Relaxed crystal structures

Ag16PtTa15O48 (R-3), relaxed in r2SCAN:
{"group": "R-3", "cell": {"a": 11.024, "c": 27.487}, "sites": [["Ag", "6c", 0, 0, 0.1244], ["Ag", "6c", 0, 0, 0.3757], ["Ag", "18f", 0.0015, 0.5003, 0.1252], ["Ag", "18f", 0.0019, 0.5011, 0.6255], ["Pt", "3a", 0, 0, 0], ["Ta", "3b", 0, 0, 0.5], ["Ta", "6c", 0, 0, 0.25], ["Ta", "9d", 0.5, 0, 0.5], ["Ta", "9e", 0.5, 0, 0], ["Ta", "18f", 0.0025, 0.502, 0.7494], ["O", "18f", 0.0003, 0.2201, 0.1253], ["O", "18f", 0.0005, 0.2205, 0.6254], ["O", "18f", 0.001, 0.2803, 0.8753], ["O", "18f", 0.001, 0.2806, 0.3754], ["O", "18f", 0.0524, 0.1665, 0.2918], ["O", "18f", 0.0518, 0.8857, 0.0414], ["O", "18f", 0.0527, 0.1666, 0.7916], ["O", "18f", 0.0561, 0.8883, 0.5418]]}

Ag16RuTa15O48 (R-3), relaxed in r2SCAN:
{"group": "R-3", "cell": {"a": 11.026, "c": 27.475}, "sites": [["Ag", "6c", 0, 0, 0.1242], ["Ag", "6c", 0, 0, 0.3752], ["Ag", "18f", 0.0013, 0.5004, 0.1251], ["Ag", "18f", 0.0021, 0.5004, 0.6252], ["Ru", "3a", 0, 0, 0], ["Ta", "3b", 0, 0, 0.5], ["Ta", "6c", 0, 0, 0.2499], ["Ta", "9d", 0.5, 0, 0.5], ["Ta", "9e", 0.5, 0, 0], ["Ta", "18f", 0.002, 0.5013, 0.7495], ["O", "18f", 0.0008, 0.221, 0.1254], ["O", "18f", 0.001, 0.2216, 0.6255], ["O", "18f", 0.0007, 0.2799, 0.3754], ["O", "18f", 0.0016, 0.2797, 0.8758], ["O", "18f", 0.053, 0.1666, 0.2917], ["O", "18f", 0.0527, 0.1666, 0.7917], ["O", "18f", 0.054, 0.8899, 0.041], ["O", "18f", 0.0566, 0.8889, 0.5418]]}

Ag16Ta15TcO48 (P1), relaxed in r2SCAN:
{"group": "P1", "cell": {"a": 11.035, "b": 11.032, "c": 11.167, "alpha": 119.6, "beta": 60.31, "gamma": 120.01}, "sites": [["Ag", "1a", 0.0002, 0.4998, 0.4994], ["Ag", "1a", 0.2506, 0.2486, 0.2505], ["Ag", "1a", 0.0005, 0.5016, 1.0001], ["Ag", "1a", 0.2519, 0.2497, 0.7485], ["Ag", "1a", 0.0032, 0.9985, 0.4983], ["Ag", "1a", 0.2506, 0.7504, 0.2489], ["Ag", "1a", -0.0001, 0.9997, 1.0005], ["Ag", "1a", 0.2495, 0.7492, 0.7521], ["Ag", "1a", 0.4994, 0.4997, 0.5023], ["Ag", "1a", 0.7478, 0.2501, 0.2522], ["Ag", "1a", 0.5013, 0.4999, 0.9985], ["Ag", "1a", 0.7506, 0.25, 0.7497], ["Ag", "1a", 0.5007, 1.0014, 0.4985], ["Ag", "1a", 0.7509, 0.7479, 0.2485], ["Ag", "1a", 0.4999, 0.9988, 0.9996], ["Ag", "1a", 0.7513, 0.748, 0.7483], ["Tc", "1a", 0.371, 0.1256, 0.3788], ["Ta", "1a", 0.1249, 0.3758, 0.1264], ["Ta", "1a", 0.3748, 0.1257, 0.8749], ["Ta", "1a", 0.1228, 0.3773, 0.6269], ["Ta", "1a", 0.3776, 0.6252, 0.3741], ["Ta", "1a", 0.1282, 0.8769, 0.1255], ["Ta", "1a", 0.3765, 0.6238, 0.8746], ["Ta", "1a", 0.1244, 0.8712, 0.6263], ["Ta", "1a", 0.8765, 0.1234, 0.3741], ["Ta", "1a", 0.6226, 0.3697, 0.1269], ["Ta", "1a", 0.8774, 0.1253, 0.8742], ["Ta", "1a", 0.6248, 0.3709, 0.6215], ["Ta", "1a", 0.8747, 0.6255, 0.3749], ["Ta", "1a", 0.6221, 0.879, 0.1285], ["Ta", "1a", 0.869, 0.6255, 0.8808], ["Ta", "1a", 0.6252, 0.8763, 0.6263], ["O", "1a", 0.2472, 0.0257, 0.2499], ["O", "1a", 0.4721, 0.4689, 0.2481], ["O", "1a", 0.0315, 0.248, 0.2469], ["O", "1a", 0.2232, 0.4986, 0.4972], ["O", "1a", 0.2845, 0.2757, 0.4932], ["O", "1a", 0.0025, 0.2191, 0.4971], ["O", "1a", 0.2518, 0.0283, 0.7471], ["O", "1a", 0.4733, 0.4715, 0.7518], ["O", "1a", 0.0336, 0.2481, 0.7453], ["O", "1a", 0.2206, 0.4998, 0.999], ["O", "1a", 0.2809, 0.2791, 0.997], ["O", "1a", 0.0017, 0.2196, 0.9973], ["O", "1a", 0.2519, 0.5283, 0.2477], ["O", "1a", 0.4717, 0.9747, 0.2513], ["O", "1a", 0.0289, 0.7446, 0.2441], ["O", "1a", 0.2275, 1.0029, 0.4948], ["O", "1a", 0.2816, 0.779, 0.4958], ["O", "1a", 0.0046, 0.7223, 0.4952], ["O", "1a", 0.2544, 0.5262, 0.7446], ["O", "1a", 0.4709, 0.969, 0.7488], ["O", "1a", 0.0308, 0.7486, 0.7464], ["O", "1a", 0.2212, 1.0003, 0.9986], ["O", "1a", 0.2804, 0.7779, 0.9953], ["O", "1a", 0.0014, 0.7207, 0.9965], ["O", "1a", 0.7519, 0.0294, 0.2477], ["O", "1a", 0.9705, 0.4684, 0.2495], ["O", "1a", 0.5268, 0.2431, 0.2476], ["O", "1a", 0.7229, 0.5026, 0.5012], ["O", "1a", 0.7821, 0.2789, 0.497], ["O", "1a", 0.5013, 0.2232, 0.5003], ["O", "1a", 0.7523, 0.0291, 0.7475], ["O", "1a", 0.9735, 0.47, 0.7482], ["O", "1a", 0.5314, 0.2481, 0.7479], ["O", "1a", 0.7215, 0.4981, 0.9997], ["O", "1a", 0.7813, 0.2783, 0.9973], ["O", "1a", 0.501, 0.2193, 0.9979], ["O", "1a", 0.7481, 0.525, 0.2501], ["O", "1a", 0.9697, 0.968, 0.2481], ["O", "1a", 0.5309, 0.7493, 0.2472], ["O", "1a", 0.721, 0.9999, 0.4988], ["O", "1a", 0.7812, 0.7794, 0.4966], ["O", "1a", 0.5016, 0.7201, 0.4976], ["O", "1a", 0.7525, 0.5271, 0.7482], ["O", "1a", 0.9741, 0.9704, 0.7445], ["O", "1a", 0.5318, 0.7487, 0.7473], ["O", "1a", 0.7226, 0.9987, 0.9967], ["O", "1a", 0.7789, 0.7792, 0.9986], ["O", "1a", 0.4994, 0.7224, 1.0007]]}

Ag16PdTa15O48 (R-3), relaxed in r2SCAN:
{"group": "R-3", "cell": {"a": 11.012, "c": 27.503}, "sites": [["Ag", "6c", 0, 0, 0.1229], ["Ag", "6c", 0, 0, 0.3761], ["Ag", "18f", 0.0023, 0.5003, 0.1253], ["Ag", "18f", 0.003, 0.502, 0.6259], ["Pd", "3a", 0, 0, 0], ["Ta", "3b", 0, 0, 0.5], ["Ta", "6c", 0, 0, 0.25], ["Ta", "9d", 0.5, 0, 0.5], ["Ta", "9e", 0.5, 0, 0], ["Ta", "18f", 0.0038, 0.5028, 0.7491], ["O", "18f", 0.0003, 0.2192, 0.6254], ["O", "18f", 0.0001, 0.2196, 0.1253], ["O", "18f", 0.0013, 0.2813, 0.3755], ["O", "18f", 0.0007, 0.2812, 0.8751], ["O", "18f", 0.0505, 0.8837, 0.0415], ["O", "18f", 0.0514, 0.1665, 0.2917], ["O", "18f", 0.0519, 0.1665, 0.7917], ["O", "18f", 0.0552, 0.8874, 0.5418]]}

Ag16Ta15WO48 (R-3), relaxed in r2SCAN:
{"group": "R-3", "cell": {"a": 11.04, "c": 27.497}, "sites": [["Ag", "6c", 0, 0, 0.1253], ["Ag", "6c", 0, 0, 0.3743], ["Ag", "18f", 0.0001, 0.4996, 0.8754], ["Ag", "18f", 0.0007, 0.5, 0.6249], ["Ta", "3a", 0, 0, 0], ["Ta", "6c", 0, 0, 0.2501], ["Ta", "9d", 0.5, 0, 0.5], ["Ta", "9e", 0.5, 0, 0], ["Ta", "18f", 0.0001, 0.4998, 0.75], ["W", "3b", 0, 0, 0.5], ["O", "18f", 0.0006, 0.7214, 0.8753], ["O", "18f", 0.0014, 0.7786, 0.1256], ["O", "18f", 0.0011, 0.7795, 0.6255], ["O", "18f", 0.0021, 0.7231, 0.3762], ["O", "18f", 0.0527, 0.8863, 0.2918], ["O", "18f", 0.0537, 0.8872, 0.7917], ["O", "18f", 0.0563, 0.1673, 0.0417], ["O", "18f", 0.0569, 0.1632, 0.5407]]}

Ag16Ta15MoO48 (P1), relaxed in r2SCAN:
{"group": "P1", "cell": {"a": 11.038, "b": 11.037, "c": 11.165, "alpha": 119.6, "beta": 60.43, "gamma": 119.97}, "sites": [["Ag", "1a", 0.0002, 0.4998, 0.4994], ["Ag", "1a", 0.2507, 0.2507, 0.2469], ["Ag", "1a", -0.0001, 0.4971, 0.9959], ["Ag", "1a", 0.249, 0.249, 0.7488], ["Ag", "1a", -0.0001, 1.0019, 0.502], ["Ag", "1a", 0.2525, 0.7527, 0.2508], ["Ag", "1a", 0.0001, 0.9989, 0.998], ["Ag", "1a", 0.2496, 0.7505, 0.7472], ["Ag", "1a", 0.4994, 0.4992, 0.4971], ["Ag", "1a", 0.7495, 0.2488, 0.2478], ["Ag", "1a", 0.5002, 0.5008, 1.0011], ["Ag", "1a", 0.7505, 0.2515, 0.7495], ["Ag", "1a", 0.4999, 1.0001, 0.4976], ["Ag", "1a", 0.7497, 0.7513, 0.2488], ["Ag", "1a", 0.5018, 1.0013, 0.9985], ["Ag", "1a", 0.7504, 0.7518, 0.7489], ["Mo", "1a", 0.3712, 0.1231, 0.3707], ["Ta", "1a", 0.1244, 0.3759, 0.1225], ["Ta", "1a", 0.3769, 0.1277, 0.8743], ["Ta", "1a", 0.1276, 0.3759, 0.6243], ["Ta", "1a", 0.3742, 0.6241, 0.3731], ["Ta", "1a", 0.1195, 0.8675, 0.1169], ["Ta", "1a", 0.3771, 0.6273, 0.8741], ["Ta", "1a", 0.1265, 0.8765, 0.6233], ["Ta", "1a", 0.8775, 0.1274, 0.3741], ["Ta", "1a", 0.6258, 0.3751, 0.1262], ["Ta", "1a", 0.8742, 0.124, 0.8731], ["Ta", "1a", 0.6213, 0.3718, 0.6187], ["Ta", "1a", 0.877, 0.6278, 0.374], ["Ta", "1a", 0.6241, 0.8767, 0.1262], ["Ta", "1a", 0.8691, 0.6207, 0.8687], ["Ta", "1a", 0.6243, 0.8755, 0.6225], ["O", "1a", 0.2571, 0.0346, 0.2551], ["O", "1a", 0.4713, 0.4721, 0.2482], ["O", "1a", 0.0293, 0.2524, 0.2512], ["O", "1a", 0.2216, 0.4993, 0.4985], ["O", "1a", 0.278, 0.2798, 0.5036], ["O", "1a", -0.0001, 0.2224, 0.5011], ["O", "1a", 0.2478, 0.0291, 0.7533], ["O", "1a", 0.47, 0.4708, 0.7479], ["O", "1a", 0.0282, 0.2522, 0.752], ["O", "1a", 0.2213, 0.5007, 0.9992], ["O", "1a", 0.2796, 0.2804, 1.001], ["O", "1a", 0.0004, 0.2208, 0.9999], ["O", "1a", 0.2495, 0.5306, 0.25], ["O", "1a", 0.4745, 0.9738, 0.2487], ["O", "1a", 0.0321, 0.7556, 0.2532], ["O", "1a", 0.2227, 0.9987, 0.4993], ["O", "1a", 0.2794, 0.7792, 0.5021], ["O", "1a", -0.0008, 0.7202, 0.5008], ["O", "1a", 0.2493, 0.5328, 0.7522], ["O", "1a", 0.4705, 0.9716, 0.7497], ["O", "1a", 0.0278, 0.7503, 0.7506], ["O", "1a", 0.2232, 1.0036, 1.0046], ["O", "1a", 0.2807, 0.7826, 1.0037], ["O", "1a", 0.0005, 0.7203, 0.9992], ["O", "1a", 0.753, 0.0289, 0.2483], ["O", "1a", 0.9712, 0.4724, 0.2489], ["O", "1a", 0.5296, 0.2552, 0.2529], ["O", "1a", 0.7202, 0.4985, 0.4973], ["O", "1a", 0.7767, 0.278, 0.4994], ["O", "1a", 0.4961, 0.2187, 0.4963], ["O", "1a", 0.7496, 0.0303, 0.7497], ["O", "1a", 0.971, 0.4722, 0.7495], ["O", "1a", 0.5276, 0.2499, 0.7482], ["O", "1a", 0.7222, 0.5001, 0.9986], ["O", "1a", 0.7789, 0.2789, 1.0014], ["O", "1a", 0.5017, 0.222, 0.9993], ["O", "1a", 0.7531, 0.533, 0.2486], ["O", "1a", 0.9755, 0.9742, 0.2517], ["O", "1a", 0.529, 0.7519, 0.2515], ["O", "1a", 0.7213, 1, 0.4988], ["O", "1a", 0.7789, 0.7797, 0.5014], ["O", "1a", 0.5004, 0.7207, 0.4996], ["O", "1a", 0.7474, 0.5279, 0.7473], ["O", "1a", 0.9714, 0.972, 0.7486], ["O", "1a", 0.5289, 0.7519, 0.7511], ["O", "1a", 0.7223, 0.9992, 0.9981], ["O", "1a", 0.779, 0.7785, 1.0003], ["O", "1a", 0.5004, 0.7203, 0.9997]]}

Ag16OsTa15O48 (R-3), relaxed in r2SCAN:
{"group": "R-3", "cell": {"a": 11.032, "c": 27.48}, "sites": [["Ag", "6c", 0, 0, 0.1251], ["Ag", "6c", 0, 0, 0.3752], ["Ag", "18f", 0.0007, 0.5002, 0.6249], ["Ag", "18f", 0.0014, 0.5005, 0.1251], ["Os", "3a", 0, 0, 0], ["Ta", "3b", 0, 0, 0.5], ["Ta", "6c", 0, 0, 0.25], ["Ta", "9d", 0.5, 0, 0.5], ["Ta", "9e", 0.5, 0, 0], ["Ta", "18f", 0.0017, 0.5012, 0.7495], ["O", "18f", 0.0009, 0.2213, 0.1254], ["O", "18f", 0.0011, 0.2219, 0.6255], ["O", "18f", 0.0009, 0.2796, 0.3754], ["O", "18f", 0.0018, 0.2795, 0.8759], ["O", "18f", 0.0533, 0.1665, 0.2917], ["O", "18f", 0.0527, 0.1665, 0.7918], ["O", "18f", 0.0551, 0.8907, 0.041], ["O", "18f", 0.0567, 0.8891, 0.5418]]}
